Relaxed structures: Im-3m Nb(110) on R-3c GaF3(10-14)

9 cells of Nb(110) on 2 of GaF3(10-14), with [1-1-1] along [3-2-1-1]; the film is strained by +1.6% and −2.3% in the plane and +0.9% along its normal. The learned potential PET-MAD placed the film on the substrate, for up to three pairs of terminations. DFT then relaxed up to 6 Å on each side of the interface, with the rest of the substrate held and the rest of the film rigid, and the same atoms of each slab alone.

The interface (F84Ga28Nb45), relaxed in r2SCAN+rVV10:
157
Lattice="4.8291 7.1002 0 -4.8291 7.1002 0 0 0 43.2" pbc="T T F"
F -0.918 1.962 7.22
F 0.884 5.488 7.185
F -0.917 9.062 7.22
F 0.884 12.588 7.185
Ga -0.052 1.603 8.673
Ga 0.054 5.149 8.664
Ga -0.052 8.704 8.673
Ga 0.054 12.249 8.664
F 0.667 3.361 8.771
F -0.652 6.912 8.769
F 4.177 6.912 8.769
F 0.667 10.461 8.771
F -1.53 4.604 9.51
F -3.294 8.147 9.51
F 1.535 8.147 9.51
F -1.53 11.704 9.51
F -0.934 1.953 10.293
F 0.94 5.499 10.281
F -0.934 9.053 10.293
F 0.94 12.599 10.281
F 1.767 3.12 11.23
Ga -2.388 4.882 11.207
Ga 2.441 4.882 11.207
F -1.77 6.668 11.233
F 3.059 6.668 11.233
Ga -2.442 8.433 11.207
Ga 2.387 8.433 11.207
F 1.767 10.22 11.23
F -0.858 4.313 12.131
F -3.967 7.862 12.136
F 0.863 7.861 12.136
F -0.858 11.413 12.131
F -3.293 5.193 12.85
F 1.536 5.193 12.85
F -1.536 8.743 12.85
F 3.293 8.743 12.85
Ga 0 1.063 13.792
F 0.657 2.838 13.792
Ga 0 4.613 13.792
F -0.657 6.388 13.792
F 4.172 6.388 13.792
Ga 0 8.163 13.792
F 0.657 9.938 13.792
Ga 0 11.713 13.792
F -1.536 4.033 14.734
F -3.293 7.583 14.734
F 1.536 7.583 14.734
F -1.536 11.133 14.734
F -0.879 1.377 15.439
F 0.879 4.927 15.439
F -0.879 8.477 15.439
F 0.879 12.027 15.439
Ga -2.415 4.347 16.381
Ga 2.415 4.347 16.381
F -1.757 6.122 16.381
F 3.072 6.122 16.381
Ga -2.415 7.897 16.381
Ga 2.415 7.897 16.381
F -3.072 9.672 16.381
F 1.757 9.672 16.381
F -0.879 3.767 17.323
F -3.951 7.317 17.323
F 0.879 7.317 17.323
F -0.879 10.867 17.323
F 1.536 4.661 18.028
F -1.536 8.211 18.028
F 3.293 8.211 18.028
F 1.536 11.762 18.028
Ga 0 0.531 18.97
F 0.657 2.306 18.97
Ga 0 4.081 18.97
F -0.657 5.856 18.97
Ga 0 7.631 18.97
F 0.657 9.407 18.97
Ga 0 11.182 18.97
F -0.657 12.957 18.97
F -1.52 3.486 19.912
F 1.497 7.066 19.945
F -1.506 10.585 19.934
F -3.344 7.088 19.963
F 0.902 4.377 20.599
F -0.903 7.955 20.608
F 3.913 7.951 20.589
F 0.866 11.463 20.623
F -1.866 5.633 21.397
Ga -2.381 3.828 21.537
F 3.046 5.624 21.486
Ga 2.471 3.829 21.56
Ga -2.435 7.419 21.58
Ga 2.388 7.399 21.566
F -3.09 9.188 21.572
F 1.757 9.178 21.563
F -0.88 3.24 22.577
F -0.875 10.277 22.619
F -3.863 6.909 22.721
F 0.957 6.91 22.674
F 1.553 4.199 23.143
F 3.382 7.817 23.123
F -1.555 7.874 23.192
F 1.614 11.255 23.202
F -0.872 5.52 23.569
F -0.803 12.355 23.747
Ga -0.031 3.975 24.14
Ga 4.599 6.938 24.228
Ga 0.126 10.707 24.221
Ga -0.176 7.152 24.262
F 0.826 8.863 24.282
F 2.161 6.686 25.118
F -3.54 8.834 25.296
F 3.036 9.517 25.342
F 2.629 4.009 25.426
F -2.612 5.742 25.368
Nb -0.157 3.048 26.727
Nb 1.467 5.415 26.685
Nb -3.881 7.075 26.693
Nb 3.08 7.812 26.715
Nb 0.329 8.631 26.669
Nb 1.972 11.032 26.691
Nb -1.134 6.278 26.802
Nb -2.188 9.417 26.795
Nb -0.626 11.798 26.767
Nb 2.058 3.882 29.042
Nb 0.996 7.034 29.03
Nb 2.567 9.409 29.03
Nb 0.44 1.502 29.07
Nb -0.625 4.66 29.053
Nb -3.326 5.464 29.059
Nb 3.661 6.262 29.064
Nb -1.679 7.822 29.104
Nb -0.077 10.198 29.068
Nb -0.082 3.084 31.393
Nb 1.527 5.451 31.393
Nb -1.156 6.24 31.393
Nb -3.838 7.029 31.393
Nb 3.137 7.818 31.393
Nb 0.454 8.607 31.393
Nb -2.229 9.396 31.393
Nb 2.064 10.973 31.393
Nb -0.619 11.762 31.393
Nb 0.456 1.506 33.758
Nb 2.065 3.873 33.758
Nb -0.617 4.662 33.758
Nb -3.3 5.45 33.758
Nb 3.675 6.239 33.758
Nb 0.992 7.028 33.758
Nb -1.691 7.817 33.758
Nb 2.602 9.395 33.758
Nb -0.081 10.184 33.758
Nb -0.08 3.081 35.999
Nb 1.53 5.448 35.999
Nb -1.153 6.237 35.999
Nb -3.836 7.026 35.999
Nb 3.14 7.814 35.999
Nb 0.457 8.603 35.999
Nb -2.226 9.392 35.999
Nb 2.067 10.97 35.999
Nb -0.616 11.759 35.999

The strained slab of Im-3m Nb(110) alone (Nb45), relaxed in r2SCAN+rVV10:
45
Lattice="4.8291 7.1002 0 -4.8291 7.1002 0 0 0 22.4" pbc="T T F"
Nb -0.095 3.162 6.567
Nb 1.514 5.528 6.567
Nb -1.168 6.317 6.567
Nb -3.851 7.106 6.567
Nb 3.124 7.895 6.567
Nb 0.441 8.684 6.567
Nb -2.242 9.473 6.567
Nb 2.051 11.051 6.567
Nb -0.632 11.84 6.567
Nb 0.441 1.585 8.836
Nb 2.051 3.951 8.836
Nb -0.632 4.74 8.836
Nb -3.315 5.529 8.836
Nb 3.661 6.318 8.836
Nb 0.978 7.107 8.836
Nb -1.705 7.896 8.836
Nb 2.587 9.474 8.836
Nb -0.095 10.263 8.836
Nb -0.096 3.163 11.198
Nb 1.514 5.53 11.198
Nb -1.169 6.319 11.198
Nb -3.852 7.108 11.198
Nb 3.124 7.897 11.198
Nb 0.441 8.686 11.198
Nb -2.242 9.475 11.198
Nb 2.051 11.052 11.198
Nb -0.632 11.841 11.198
Nb 0.443 1.585 13.562
Nb 2.052 3.952 13.562
Nb -0.631 4.74 13.562
Nb -3.313 5.529 13.562
Nb 3.662 6.318 13.562
Nb 0.979 7.107 13.562
Nb -1.704 7.896 13.562
Nb 2.589 9.474 13.562
Nb -0.094 10.263 13.562
Nb -0.093 3.16 15.804
Nb 1.517 5.527 15.804
Nb -1.166 6.316 15.804
Nb -3.849 7.105 15.804
Nb 3.127 7.893 15.804
Nb 0.444 8.682 15.804
Nb -2.239 9.471 15.804
Nb 2.053 11.049 15.804
Nb -0.63 11.838 15.804
